Relaxed structures: I4/mmm KrF2(112) on Pnma CaZrO3(010)

4 cells of KrF2(112) on 3 of CaZrO3(010), with [1-10] along [001]; the film is strained by +0.4% and −1.8% in the plane and +2.0% along its normal. The learned potential PET-MAD placed the film on the substrate, for up to three pairs of terminations. DFT then relaxed up to 6 Å on each side of the interface, with the rest of the substrate held and the rest of the film rigid, and the same atoms of each slab alone.

The strained slab of I4/mmm KrF2(112) alone (72 F and 36 Kr atoms), relaxed in r2SCAN+rVV10:
108
Lattice="5.572 0 0 0 17.2966 0 0 0 34.56" pbc="T T F"
F 2.206 0.136 7.437
F 2.192 4.479 7.42
F 2.213 8.803 7.419
F 2.201 13.111 7.43
Kr 2.197 3.056 8.656
Kr 2.212 7.385 8.662
Kr 2.204 11.691 8.671
Kr 2.211 16.012 8.68
F 5.02 2.008 9.497
F 4.985 6.345 9.501
F 5.034 10.675 9.485
F 5.016 15.018 9.489
F 2.19 1.628 9.923
F 2.215 5.955 9.935
F 2.195 10.264 9.943
F 2.206 14.582 9.952
Kr 5.017 0.594 10.772
Kr 4.989 4.939 10.78
Kr 5.024 9.269 10.764
Kr 5.012 13.616 10.769
F 2.204 4.01 11.724
F 2.192 8.312 11.723
F 2.189 12.655 11.724
F 2.18 16.952 11.716
F 4.988 3.506 12.029
F 5.029 7.826 12.009
F 5.018 12.181 12.017
F 5.026 16.452 12.02
Kr 2.239 2.583 12.984
Kr 2.234 6.894 12.983
Kr 2.233 11.23 12.983
Kr 2.233 15.54 12.98
F 4.918 1.457 13.778
F 4.918 5.781 13.778
F 4.918 10.105 13.778
F 4.918 14.429 13.778
F 2.298 1.158 14.252
F 2.298 5.482 14.252
F 2.298 9.806 14.252
F 2.298 14.13 14.252
Kr 5.001 0.084 15.103
Kr 5.001 4.408 15.103
Kr 5.001 8.732 15.103
Kr 5.001 13.056 15.103
F 2.132 3.334 15.955
F 2.132 7.658 15.955
F 2.132 11.982 15.955
F 2.132 16.306 15.955
F 5.084 3.035 16.43
F 5.084 7.359 16.43
F 5.084 11.683 16.43
F 5.084 16.008 16.43
Kr 2.215 1.961 17.28
Kr 2.215 6.285 17.28
Kr 2.215 10.609 17.28
Kr 2.215 14.933 17.28
F 4.918 0.887 18.132
F 4.918 5.211 18.132
F 4.918 9.535 18.132
F 4.918 13.86 18.132
F 2.298 0.588 18.607
F 2.298 4.912 18.607
F 2.298 9.236 18.607
F 2.298 13.561 18.607
Kr 5.001 3.838 19.457
Kr 5.001 8.162 19.457
Kr 5.001 12.486 19.457
Kr 5.001 16.81 19.457
F 2.132 2.764 20.309
F 2.132 7.088 20.309
F 2.132 11.412 20.309
F 2.132 15.737 20.309
F 5.084 2.465 20.784
F 5.084 6.789 20.784
F 5.084 11.113 20.784
F 5.084 15.438 20.784
Kr 2.216 1.525 21.752
Kr 2.216 5.849 21.752
Kr 2.216 10.173 21.752
Kr 2.216 14.498 21.752
F 5.044 0.374 22.65
F 5.044 4.698 22.65
F 5.044 9.022 22.65
F 5.044 13.347 22.65
F 2.282 0.282 23.2
F 2.282 4.606 23.2
F 2.282 8.93 23.2
F 2.282 13.254 23.2
Kr 5.031 3.345 23.987
Kr 5.031 7.669 23.987
Kr 5.031 11.994 23.987
Kr 5.031 16.318 23.987
F 2.233 2.62 25.149
F 2.233 6.945 25.149
F 2.233 11.269 25.149
F 2.233 15.593 25.149
F 5.022 1.983 25.34
F 5.022 6.308 25.34
F 5.022 10.632 25.34
F 5.022 14.956 25.34
Kr 2.239 1.218 26.448
Kr 2.239 5.542 26.448
Kr 2.239 9.867 26.448
Kr 2.239 14.191 26.448
F 2.248 4.156 27.737
F 2.248 8.48 27.737
F 2.248 12.804 27.737
F 2.248 17.128 27.737
